Relaxed surfaces of Na3Mg2F7 (I4/mmm)

Miller indices refer to the conventional cell with roughly a = 3.8 Å, c = 19.4 Å. A slab's termination, or an adsorbate's site, needn't be the most stable one. Unless it was free, the lattice is the bulk crystal's, which may come from another functional.

A (001) slab (14 F, 4 Mg and 6 Na atoms), relaxed in r2SCAN+rVV10:
24
Lattice="3.8534 0 0 0 3.8534 0 0 0 32.2763" pbc="T T F"
F 0 0 7.41
Na 1.927 1.927 7.72
Mg 0 0 9.338
F 1.927 0 9.387
F 0 1.927 9.387
F 0 0 11.303
Na 1.927 1.927 11.315
F 1.927 0 13.223
F 0 1.927 13.223
Mg 0 0 13.26
Na 1.927 1.927 14.91
F 0 0 15.198
F 1.927 1.927 17.078
Na 0 0 17.366
Mg 1.927 1.927 19.016
F 1.927 0 19.054
F 0 1.927 19.054
Na 0 0 20.961
F 1.927 1.927 20.973
F 1.927 0 22.889
F 0 1.927 22.889
Mg 1.927 1.927 22.938
Na 0 0 24.556
F 1.927 1.927 24.866

A (101) slab (42 F, 12 Mg and 18 Na atoms), relaxed in r2SCAN+rVV10 with the first 26 atoms held:
72
Lattice="7.7068 0 0 -1.9267 9.8576 0 0 0 26.1572" pbc="T T F"
Na 1.927 9.104 11.189
Na 5.78 9.104 11.189
F 1.927 1.127 11.564
F 5.78 1.127 11.564
Na 0 2.783 11.894
Na 3.853 2.783 11.894
F 0 4.909 12.317
F 3.853 4.909 12.317
Mg 0 6.809 12.696
F 1.927 6.847 12.704
Mg 3.853 6.809 12.696
F 5.78 6.847 12.704
F 0 8.728 13.079
F 3.853 8.728 13.079
F 0 0.751 13.453
Mg 1.927 0.789 13.461
F 3.853 0.751 13.453
Mg 5.78 0.789 13.461
F 1.927 2.69 13.84
F 5.78 2.69 13.84
Na 1.927 4.816 14.264
Na 5.78 4.816 14.264
F 0 6.471 14.593
F 3.853 6.471 14.593
Na 1.927 8.351 14.968
Na 5.78 8.351 14.968
Na 0.01 0.491 7.746
F 1.67 2.115 7.812
F 6.046 2.095 7.806
Na -0.007 3.528 8.432
F 5.795 7.517 8.36
Na 3.851 3.458 8.487
F 3.733 5.639 8.755
F 0.106 5.622 8.933
Mg 3.902 7.53 8.924
Mg -0.036 7.535 8.961
F 1.929 7.741 9.034
F -0.296 9.472 9.116
F 4.169 9.46 9.137
Mg 1.951 1.508 9.64
Mg 5.766 1.506 9.638
F 3.86 1.265 9.658
F 0.004 1.668 9.864
F 5.556 3.402 10.133
F 2.181 3.383 10.159
Na 2.006 5.526 10.386
Na 5.776 5.498 10.643
F 4.039 7.33 10.818
F -0.204 7.407 10.847
F 2.131 0.191 15.311
F 5.594 0.268 15.34
Na 3.858 2.1 15.515
Na -0.079 2.073 15.771
F -0.255 4.215 15.998
F 4.077 4.196 16.025
F 1.923 5.93 16.293
Mg -0.025 6.09 16.518
Mg 3.868 6.092 16.52
F 5.773 6.333 16.499
F 0.296 7.984 17.041
F 3.538 7.996 17.02
F 5.777 9.715 17.123
Mg 1.962 0.063 17.197
Mg 5.732 0.068 17.233
F 1.821 1.976 17.224
F 5.901 1.959 17.402
Na 1.933 4.07 17.725
Na 5.783 4.14 17.67
F 3.838 0.081 17.797
F 0.257 5.483 18.345
F 3.588 5.503 18.351
Na 1.917 7.107 18.411

A (100) slab (42 F, 12 Mg and 18 Na atoms), relaxed in r2SCAN+rVV10 with the first 24 atoms held:
72
Lattice="3.8534 0 0 0 19.3349 0 0 0 24.4535" pbc="T T F"
Na 0 0 11.263
F 1.927 1.917 11.263
Na 0 3.605 11.263
F 0 5.773 11.263
Mg 0 7.71 11.263
F 1.927 7.75 11.263
F 0 9.667 11.263
Mg 0 11.624 11.263
F 1.927 11.585 11.263
F 0 13.562 11.263
Na 0 15.73 11.263
F 1.927 17.418 11.263
F 1.927 0 13.19
F 0 1.917 13.19
Mg 1.927 1.957 13.19
F 1.927 3.894 13.19
Na 1.927 6.062 13.19
F 0 7.75 13.19
Na 1.927 9.667 13.19
F 0 11.585 13.19
Na 1.927 13.273 13.19
F 1.927 15.441 13.19
F 0 17.418 13.19
Mg 1.927 17.378 13.19
F 0 9.667 7.096
F 1.927 7.696 7.33
F 1.927 11.639 7.33
F 1.927 1.932 7.379
Mg 0 7.763 7.424
Mg 0 11.572 7.424
F 1.927 17.403 7.379
Na 0 0 7.725
F 0 5.82 7.712
F 0 13.515 7.712
Na 0 3.639 7.753
Na 0 15.696 7.753
Na 1.927 6.085 9.182
Na 1.927 13.25 9.182
F 1.927 0 9.331
Mg 1.927 1.949 9.314
F 1.927 3.883 9.323
F 0 7.958 9.332
F 0 11.377 9.332
F 1.927 15.451 9.323
Mg 1.927 17.386 9.314
F 0 1.886 9.37
F 0 17.449 9.37
Na 1.927 9.667 9.463
Na 0 0 14.99
F 1.927 1.71 15.121
F 0 5.784 15.131
Mg 0 7.718 15.139
F 1.927 7.781 15.084
F 0 9.667 15.123
Mg 0 11.617 15.139
F 1.927 11.554 15.084
F 0 13.551 15.131
F 1.927 17.625 15.121
Na 0 3.583 15.271
Na 0 15.752 15.271
F 1.927 3.848 16.741
Na 1.927 6.029 16.701
Na 1.927 9.667 16.728
Na 1.927 13.306 16.701
F 1.927 15.487 16.741
Mg 1.927 1.904 17.03
Mg 1.927 17.431 17.03
F 0 1.972 17.124
F 0 7.736 17.074
F 0 11.599 17.074
F 0 17.363 17.124
F 1.927 0 17.358

A (110) slab (28 F, 8 Mg and 12 Na atoms), relaxed in r2SCAN+rVV10 with the first 20 atoms held:
48
Lattice="5.4495 0 0 -2.7248 9.6675 0 0 0 25.7191" pbc="T T F"
F 0 0 11.497
Na 2.725 0 11.497
Mg 0 1.957 11.497
Na 2.725 3.605 11.497
F 0 3.894 11.497
F 2.725 5.773 11.497
Na 0 6.062 11.497
Mg 2.725 7.71 11.497
F 1.362 1.917 12.86
F 4.087 1.917 12.86
F -1.362 7.75 12.86
F 1.362 7.75 12.86
Na 0 0 14.222
F 2.725 0 14.222
Mg 2.725 1.957 14.222
Na 0 3.605 14.222
F 2.725 3.894 14.222
F 0 5.773 14.222
Na 2.725 6.062 14.222
Mg 0 7.71 14.222
F 0.943 1.914 7.87
F -1.782 7.754 7.87
F 3.027 0 8.437
Na 5.422 0 8.742
Mg 2.615 1.9 8.764
Na -0.107 3.673 8.82
F 2.994 3.798 8.757
F 0.269 5.869 8.757
Na 2.618 5.995 8.82
Mg -0.11 7.767 8.764
F 4.286 1.849 9.909
F 1.561 7.819 9.909
F 1.656 1.829 10.407
F -1.069 7.838 10.407
F 4.38 1.829 15.312
F 1.656 7.838 15.312
F 1.561 1.849 15.81
F -1.164 7.819 15.81
Na 2.618 3.673 16.899
Na -0.107 5.995 16.899
Na 2.698 0 16.977
Mg -0.11 1.9 16.955
F 0.269 3.798 16.962
F 2.994 5.869 16.962
Mg 2.615 7.767 16.955
F 0.303 0 17.282
F 3.667 1.914 17.849
F 0.943 7.754 17.849
